Relaxed structures: Ti3GaN

In Ti3GaN, every Ti atom was replaced by Cr, Fe or Sn. Each began in the structure of Ti3GaN, and the atoms and the lattice relaxed within its symmetry.

Ti3GaN (Cmcm), relaxed in r2SCAN:
{"group": "Cmcm", "cell": {"a": 3.092, "b": 10.606, "c": 8.26}, "sites": [["Ga", "4c", 0, 0.2528, 0.25], ["N", "4a", 0, 0, 0], ["Ti", "4c", 0, 0.0413, 0.75], ["Ti", "8f", 0, 0.3745, 0.5415]]}

Ti3GaN (Cmcm), relaxed in HSE06:
{"group": "Cmcm", "cell": {"a": 3.068, "b": 10.609, "c": 8.242}, "sites": [["Ga", "4c", 0, 0.2533, 0.25], ["N", "4a", 0, 0, 0], ["Ti", "4c", 0, 0.0406, 0.75], ["Ti", "8f", 0, 0.3757, 0.541]]}

Ti3GaN (Cmcm), relaxed in HSE12s:
{"group": "Cmcm", "cell": {"a": 3.059, "b": 10.61, "c": 8.223}, "sites": [["Ga", "4c", 0, 0.2537, 0.25], ["N", "4a", 0, 0, 0], ["Ti", "4c", 0, 0.0404, 0.75], ["Ti", "8f", 0, 0.3759, 0.541]]}

Cr3GaN (Cmcm), spin-polarized, relaxed in PBEsol (doubtful):
{"group": "Cmcm", "cell": {"a": 2.804, "b": 10.006, "c": 7.718}, "sites": [["Cr", "4c", 0, 0.0141, 0.75], ["Cr", "8f", 0, 0.3746, 0.542], ["Ga", "4c", 0, 0.264, 0.25], ["N", "4a", 0, 0, 0]]}

Cr3GaN (Cmcm), spin-polarized, relaxed in r2SCAN (doubtful):
{"group": "Cmcm", "cell": {"a": 2.908, "b": 10.44, "c": 7.956}, "sites": [["Cr", "4c", 0, 0.0292, 0.75], ["Cr", "8f", 0, 0.3735, 0.5308], ["Ga", "4c", 0, 0.2517, 0.25], ["N", "4a", 0, 0, 0]]}

Fe3GaN (Cmcm), spin-polarized, relaxed in HSE06 (doubtful):
{"group": "Cmcm", "cell": {"a": 2.994, "b": 10.462, "c": 7.839}, "sites": [["Fe", "4c", 0, 0.0315, 0.75], ["Fe", "8f", 0, 0.3655, 0.5367], ["Ga", "4c", 0, 0.2551, 0.25], ["N", "4a", 0, 0, 0]]}

Fe3GaN (Cmcm), spin-polarized, relaxed in HSE12s (doubtful):
{"group": "Cmcm", "cell": {"a": 3.078, "b": 10.742, "c": 7.935}, "sites": [["Fe", "4c", 0, 0.0292, 0.75], ["Fe", "8f", 0, 0.3687, 0.5425], ["Ga", "4c", 0, 0.259, 0.25], ["N", "4a", 0, 0, 0]]}

Sn3GaN (Cmcm), unstable to distortion according to a learned potential, relaxed in r2SCAN:
{"group": "Cmcm", "cell": {"a": 3.263, "b": 12.683, "c": 10.025}, "sites": [["Ga", "4c", 0, 0.2641, 0.25], ["N", "4a", 0, 0, 0], ["Sn", "4c", 0, 0.0358, 0.75], ["Sn", "8f", 0, 0.3697, 0.5406]]}

Sn3GaN (Cmcm), unstable to distortion according to a learned potential, relaxed in HSE06:
{"group": "Cmcm", "cell": {"a": 3.206, "b": 12.766, "c": 10.254}, "sites": [["Ga", "4c", 0, 0.2616, 0.25], ["N", "4a", 0, 0, 0], ["Sn", "4c", 0, 0.0248, 0.75], ["Sn", "8f", 0, 0.3704, 0.5278]]}

Sn3GaN (Cmcm), unstable to distortion according to a learned potential, relaxed in HSE12s:
{"group": "Cmcm", "cell": {"a": 3.193, "b": 12.771, "c": 10.256}, "sites": [["Ga", "4c", 0, 0.2613, 0.25], ["N", "4a", 0, 0, 0], ["Sn", "4c", 0, 0.0245, 0.75], ["Sn", "8f", 0, 0.3709, 0.5269]]}

Cr3GaN (Cmcm), held on the lattice of Ti3GaN, spin-polarized, relaxed in PBEsol (doubtful):
{"group": "Cmcm", "cell": {"a": 3.069, "b": 10.52, "c": 8.224}, "sites": [["Cr", "4c", 0, 0.0197, 0.75], ["Cr", "8f", 0, 0.3813, 0.5326], ["Ga", "4c", 0, 0.2535, 0.25], ["N", "4a", 0, 0, 0]]}

Cr3GaN (Cmcm), held on the lattice of Ti3GaN, spin-polarized, relaxed in r2SCAN (doubtful):
{"group": "Cmcm", "cell": {"a": 3.092, "b": 10.606, "c": 8.26}, "sites": [["Cr", "4c", 0, 0.0304, 0.75], ["Cr", "8f", 0, 0.373, 0.5302], ["Ga", "4c", 0, 0.2502, 0.25], ["N", "4a", 0, 0, 0]]}

Cr3GaN (Cmcm), held on the lattice of Ti3GaN, spin-polarized, relaxed in HSE06 (doubtful):
{"group": "Cmcm", "cell": {"a": 3.068, "b": 10.608, "c": 8.243}, "sites": [["Cr", "4c", 0, 0.0245, 0.75], ["Cr", "8f", 0, 0.3688, 0.5282], ["Ga", "4c", 0, 0.2516, 0.25], ["N", "4a", 0, 0, 0]]}

Cr3GaN (Cmcm), held on the lattice of Ti3GaN, spin-polarized, relaxed in HSE12s (doubtful):
{"group": "Cmcm", "cell": {"a": 3.06, "b": 10.608, "c": 8.223}, "sites": [["Cr", "4c", 0, 0.0247, 0.75], ["Cr", "8f", 0, 0.3679, 0.5302], ["Ga", "4c", 0, 0.2535, 0.25], ["N", "4a", 0, 0, 0]]}
